Relaxed crystal structures

NaSc6N2 (P-3m1), relaxed in r2SCAN:
{"group": "P-3m1", "cell": {"a": 3.239, "c": 19.47}, "sites": [["Na", "1a", 0, 0, 0], ["Sc", "2d", "1/3", "2/3", 0.1634], ["N", "2c", 0, 0, 0.2218], ["Sc", "2d", "2/3", "1/3", 0.2887], ["Sc", "2d", "1/3", "2/3", 0.4324]]}

NaSc6N2 (P-3m1), relaxed in r2SCAN:
{"group": "P-3m1", "cell": {"a": 3.241, "c": 38.59}, "sites": [["Na", "2d", "1/3", "2/3", 0.0431], ["Sc", "2c", 0, 0, 0.1245], ["N", "2d", "2/3", "1/3", 0.1533], ["Sc", "2d", "1/3", "2/3", 0.1888], ["N", "2c", 0, 0, 0.2223], ["Sc", "2d", "2/3", "1/3", 0.2531], ["Sc", "2d", "1/3", "2/3", 0.3273], ["Sc", "2d", "2/3", "1/3", 0.3959], ["Sc", "2d", "1/3", "2/3", 0.4656]]}

NaSc6N2 (P-3m1), relaxed in PBEsol:
{"group": "P-3m1", "cell": {"a": 3.214, "c": 37.887}, "sites": [["Na", "2d", "1/3", "2/3", 0.0438], ["Sc", "2c", 0, 0, 0.1251], ["N", "2d", "2/3", "1/3", 0.1539], ["Sc", "2d", "1/3", "2/3", 0.1898], ["N", "2c", 0, 0, 0.2242], ["Sc", "2d", "2/3", "1/3", 0.2546], ["Sc", "2d", "1/3", "2/3", 0.3303], ["Sc", "2d", "2/3", "1/3", 0.3982], ["Sc", "2d", "1/3", "2/3", 0.4658]]}

NaSc6N2 (P3), relaxed in r2SCAN:
{"group": "P3", "cell": {"a": 6.454, "c": 30.741}, "sites": [["Na", "3d", 0.3251, -0.0009, 0.0499], ["Na", "3d", 0.6591, -0.0082, 0.9414], ["Sc", "1a", 0, 0, 0.1523], ["Sc", "3d", 0.5021, -0.0006, 0.1529], ["N", "1b", "1/3", "2/3", 0.1889], ["N", "3d", 0.8327, 0.6666, 0.1888], ["Sc", "1c", "2/3", "1/3", 0.2337], ["Sc", "3d", 0.1663, 0.333, 0.2337], ["N", "1a", 0, 0, 0.2756], ["N", "3d", 0.5, 0, 0.2756], ["Sc", "1b", "1/3", "2/3", 0.3145], ["Sc", "3d", 0.8333, 0.6666, 0.3146], ["Sc", "1c", "2/3", "1/3", 0.4078], ["Sc", "3d", 0.1666, 0.3333, 0.4078], ["Sc", "1b", "1/3", "2/3", 0.4936], ["Sc", "3d", 0.8333, 0.6667, 0.4936], ["Sc", "1c", "2/3", "1/3", 0.5824], ["Sc", "3d", 0.1667, 0.3333, 0.5824], ["Sc", "1b", "1/3", "2/3", 0.6685], ["Sc", "3d", 0.8332, 0.6666, 0.6685], ["Sc", "1c", "2/3", "1/3", 0.7598], ["Sc", "3d", 0.1672, 0.3337, 0.7598], ["N", "1a", 0, 0, 0.8019], ["N", "3d", 0.5005, -0.0001, 0.802], ["Sc", "1b", "1/3", "2/3", 0.8397], ["Sc", "3d", 0.8312, 0.6671, 0.8391]]}

Sc6MgN2 (P-3m1), relaxed in r2SCAN:
{"group": "P-3m1", "cell": {"a": 3.228, "c": 37.082}, "sites": [["Mg", "2d", "1/3", "2/3", 0.0351], ["Sc", "2c", 0, 0, 0.1079], ["N", "2d", "2/3", "1/3", 0.1385], ["Sc", "2d", "1/3", "2/3", 0.1751], ["N", "2c", 0, 0, 0.2103], ["Sc", "2d", "2/3", "1/3", 0.2423], ["Sc", "2d", "1/3", "2/3", 0.3197], ["Sc", "2d", "2/3", "1/3", 0.3914], ["Sc", "2d", "1/3", "2/3", 0.4642]]}

NaSc6N2 (P-3m1), relaxed in r2SCAN:
{"group": "P-3m1", "cell": {"a": 3.241, "c": 57.609}, "sites": [["Na", "1a", 0, 0, 0], ["Na", "2d", "1/3", "2/3", 0.057], ["Sc", "2d", "2/3", "1/3", 0.111], ["N", "2d", "1/3", "2/3", 0.1299], ["Sc", "2c", 0, 0, 0.1545], ["N", "2d", "2/3", "1/3", 0.1758], ["Sc", "2d", "1/3", "2/3", 0.1979], ["N", "2c", 0, 0, 0.2215], ["Sc", "2d", "2/3", "1/3", 0.2415], ["Sc", "2d", "1/3", "2/3", 0.2912], ["Sc", "2d", "2/3", "1/3", 0.3376], ["Sc", "2d", "1/3", "2/3", 0.3835], ["Sc", "2d", "2/3", "1/3", 0.4303], ["Sc", "2d", "1/3", "2/3", 0.4766]]}
